Relaxed point defects in Ba2HfTaO6 (P4/mmm)

Each is one defect in a periodic cell, named by the atoms that it adds and removes. Nearby atoms may have rearranged, and its site needn't be the most stable one. Unless it was free, the lattice is the bulk crystal's, which may come from another functional.

One O vacancy (Ba16Hf8O47Ta8, net moment 1.4 μB), relaxed in r2SCAN:
79
Lattice="-8.2655 -8.2655 0 0 8.2655 8.2755 -16.531 16.531 16.551" pbc="T T T"
O -8.266 -4.107 2.106
Ba -6.199 -2.067 2.07
O -4.158 0 2.106
Ba -2.066 2.066 2.079
O -10.331 -4.13 4.138
O -8.266 -2.062 4.139
O -6.204 0 4.139
O -4.135 2.065 4.138
Ba -10.338 -2.072 6.196
O -8.266 0 6.168
Ba -6.193 2.072 6.196
O -4.133 4.133 6.158
Hf -12.4 0 8.274
Hf -8.266 0 8.273
O -12.399 2.066 8.265
O -8.266 2.058 8.294
O -10.331 4.134 8.265
Hf -8.266 4.134 8.274
O -6.2 4.134 8.265
Hf -4.133 4.133 8.27
O -8.266 6.195 8.279
O -4.134 6.2 8.265
O -6.195 8.266 8.279
O -2.058 8.266 8.294
Ba -10.332 6.199 10.346
Ba -10.332 10.332 10.346
Ba -6.199 10.332 10.346
O -16.531 4.107 10.381
O -12.398 4.133 10.385
Ba -14.465 6.2 10.355
O -12.373 8.266 10.381
O -8.266 8.266 10.394
Ta -16.531 4.141 12.41
Ta -12.398 4.133 12.41
O -16.531 6.168 12.39
O -12.396 6.2 12.414
O -14.433 8.266 12.39
Ta -12.406 8.266 12.41
O -10.327 8.266 12.415
Ta -8.266 8.266 12.405
O -12.396 10.331 12.414
O -8.266 10.327 12.415
O -10.331 12.396 12.414
O -6.2 12.396 12.414
O -12.383 8.266 14.441
O -12.398 12.398 14.434
O -8.266 12.383 14.441
Ba -18.577 6.22 14.456
Ba -14.485 6.22 14.456
O -16.531 8.266 14.468
Ba -14.485 10.311 14.456
Ba -10.338 10.338 14.472
Hf -20.662 8.266 16.549
Hf -16.531 8.266 16.52
O -20.663 10.331 16.541
O -18.597 12.397 16.541
Hf -16.531 12.397 16.549
O -14.465 12.397 16.541
Hf -12.398 12.398 16.545
O -12.397 14.465 16.541
O -16.531 10.336 16.554
O -16.531 14.474 16.57
O -14.474 16.531 16.57
O -10.336 16.531 16.554
Ba -18.597 14.465 18.63
Ba -14.465 18.597 18.63
O -20.664 12.398 18.66
Ta -16.531 16.531 20.587
O -22.731 12.401 20.689
Ta -20.664 12.398 20.686
O -20.666 14.466 20.689
Ta -20.656 16.531 20.686
O -18.629 16.531 20.665
O -16.531 18.629 20.665
Ta -16.531 20.656 20.686
Ba -22.724 14.459 22.747
O -20.679 16.531 22.717
Ba -18.577 18.577 22.731
O -16.531 20.679 22.717
